Relaxed structures from a DFT study of In on Al's site in Al2O3 (R-3c)

They can include metastable forms, forms that only their symmetry keeps from distorting, and reference structures, such as a clean host or a free molecule. Many lattices were held, and may come from another functional. Learned potentials proposed many of the starting structures, and made any amorphous part.

A supercell with the defect (75 Al, 1 In and 114 O atoms, charge +1, net moment 1 μB), relaxed in HSE06:
190
Lattice="4.7596 10.9917 -4.3321 7.1393 -9.6178 -4.3321 -11.8989 -1.374 -4.3321" pbc="T T T"
Al -0.003 0.017 -11.085
Al 0.03 -2.708 -10.617
Al -2.381 1.383 -10.601
Al 2.383 1.366 -10.588
O -3.116 -5.386 -9.757
O -3.11 -2.879 -9.778
O -0.73 -1.254 -9.772
O -3.315 0.007 -9.774
O 1.46 -0.005 -9.75
O 6.222 0.002 -9.756
O -0.723 1.27 -9.767
O -3.111 2.859 -9.75
O -0.927 4.116 -9.751
O -0.889 -4.076 -9.686
O 1.655 -2.854 -9.748
O 4.036 -1.26 -9.749
O 4.032 1.26 -9.745
O 1.652 2.845 -9.745
O -3.116 5.377 -9.746
Al -2.398 -1.357 -8.978
Al -4.792 -5.514 -8.909
Al 0.035 -5.521 -8.859
Al 2.391 -1.375 -8.906
Al 7.134 -1.374 -8.916
Al -0.002 2.747 -8.91
Al 4.76 2.741 -8.896
Al -4.761 2.752 -8.906
Al -2.399 6.862 -8.906
Al -2.446 -4.221 -8.454
Al -4.759 -8.249 -8.426
Al 2.404 -4.124 -8.429
Al -4.771 0.005 -8.444
Al 0.018 0.006 -8.444
Al 4.761 0.002 -8.424
Al 9.515 0.007 -8.431
Al -2.384 4.129 -8.43
Al 2.377 4.096 -8.417
Al -4.757 8.25 -8.423
O -1.503 -2.767 -7.779
O -3.866 -1.447 -7.673
O -1.653 -0.067 -7.665
O -3.835 -9.617 -7.587
O -6.412 -8.356 -7.589
O -1.655 -8.359 -7.578
O -4.034 -6.764 -7.585
O 0.724 -6.766 -7.564
O -6.222 -5.503 -7.589
O -1.462 -5.513 -7.58
O 3.309 -5.495 -7.576
O -4.045 -4.254 -7.588
O 0.766 -4.265 -7.569
O 5.493 -4.235 -7.586
O -6.427 -2.641 -7.588
O 3.12 -2.635 -7.586
O 7.852 -2.635 -7.598
O 0.937 -1.381 -7.589
O 5.68 -1.373 -7.586
O 10.442 -1.371 -7.582
O -6.403 -0.11 -7.576
O 3.115 -0.111 -7.579
O 7.867 -0.113 -7.59
O -4.035 1.488 -7.589
O 0.733 1.482 -7.581
O 5.487 1.486 -7.583
O 10.247 1.488 -7.592
O 3.304 2.743 -7.573
O 8.062 2.748 -7.588
O -6.218 2.754 -7.576
O -1.451 2.764 -7.591
O -4.036 4.015 -7.586
O 0.731 4.003 -7.578
O 5.485 4.009 -7.57
O -6.421 5.613 -7.565
O -1.657 5.606 -7.58
O 3.111 5.597 -7.579
O 0.92 6.849 -7.557
O -3.841 6.872 -7.583
O -6.412 8.141 -7.59
O -1.656 8.132 -7.582
O -4.029 9.731 -7.579
Al -4.809 -2.789 -6.754
Al 9.475 -2.721 -6.783
Al -2.386 1.436 -6.757
Al 7.135 1.378 -6.754
Al -7.143 -6.874 -6.741
Al -2.388 -6.887 -6.729
Al 2.38 -6.861 -6.72
Al 0.131 -2.788 -6.715
Al 4.766 -2.753 -6.743
Al -7.132 1.382 -6.734
Al 2.385 1.372 -6.735
Al -4.755 5.498 -6.738
Al -0.008 5.484 -6.735
Al 4.761 5.492 -6.729
Al -2.382 9.616 -6.734
Al -4.768 -5.514 -6.251
Al 4.76 -5.5 -6.262
Al -7.138 -1.365 -6.257
Al 2.41 -1.365 -6.254
Al 7.12 -1.368 -6.268
Al -9.516 2.747 -6.258
Al 0.009 2.743 -6.261
Al -4.762 2.758 -6.254
Al 4.761 2.752 -6.251
Al -2.378 6.873 -6.26
Al 7.139 6.869 -6.252
Al 2.381 -9.606 -6.244
Al -0.003 -5.516 -6.236
Al 2.37 6.866 -6.248
In -2.383 -1.347 -6.1
O 4.035 -9.73 -5.424
O 1.646 -8.132 -5.401
O 6.411 -8.137 -5.425
O -0.925 -6.878 -5.405
O 3.838 -6.866 -5.412
O -3.112 -5.641 -5.41
O 1.649 -5.615 -5.403
O 6.411 -5.616 -5.422
O -5.532 -4.034 -5.425
O -0.729 -4.001 -5.434
O 4.045 -4.016 -5.415
O -3.39 -2.935 -5.399
O 1.523 -2.779 -5.416
O 6.219 -2.75 -5.42
O -8.061 -2.741 -5.413
O -10.243 -1.483 -5.409
O -5.467 -1.487 -5.429
O -0.513 -1.509 -5.392
O 4.043 -1.486 -5.415
O -7.868 0.12 -5.413
O 1.682 0.119 -5.409
O 6.401 0.117 -5.429
O -3.217 0.309 -5.369
O -10.439 1.375 -5.417
O -5.706 1.397 -5.404
O -0.928 1.358 -5.431
O 3.847 1.382 -5.407
O 1.654 2.634 -5.411
O 6.409 2.641 -5.416
O -7.874 2.658 -5.404
O -3.102 2.696 -5.427
O -5.489 4.24 -5.41
O -0.719 4.231 -5.415
O 4.027 4.24 -5.404
O -3.302 5.507 -5.415
O 1.464 5.493 -5.403
O 6.211 5.501 -5.408
O -0.731 6.754 -5.418
O 4.026 6.763 -5.417
O 1.652 8.358 -5.421
O 6.413 8.353 -5.408
O 3.835 9.616 -5.424
Al 4.76 -8.24 -4.58
Al 2.407 -4.144 -4.565
Al -9.52 0.001 -4.571
Al 4.761 0.001 -4.573
Al -2.371 4.142 -4.576
Al 2.377 4.119 -4.573
Al 4.759 8.247 -4.586
Al -2.371 -4.188 -4.543
Al -4.817 0.027 -4.538
Al 0.053 0.035 -4.548
Al 2.375 -6.877 -4.083
Al -4.778 -2.78 -4.08
Al 0.039 -2.752 -4.06
Al 4.751 -2.752 -4.097
Al -7.158 1.378 -4.086
Al -2.398 1.411 -4.075
Al 2.404 1.384 -4.088
Al 0 5.491 -4.098
Al 4.761 5.499 -4.085
O -1.651 -2.855 -3.277
O -4.021 -1.267 -3.281
O -1.459 -0.009 -3.284
O 3.106 -5.389 -3.247
O 0.926 -4.13 -3.243
O 3.113 -2.865 -3.241
O 0.751 -1.258 -3.223
O -6.225 0.002 -3.247
O 3.31 0.008 -3.243
O -4.045 1.278 -3.214
O 0.741 1.267 -3.25
O -1.642 2.865 -3.25
O 3.117 2.875 -3.244
O 0.931 4.126 -3.247
O 3.119 5.414 -3.218
Al -2.38 -1.373 -2.409
Al 2.397 -1.372 -2.397
Al 0.007 2.75 -2.406
Al 0.01 -0.004 -1.917
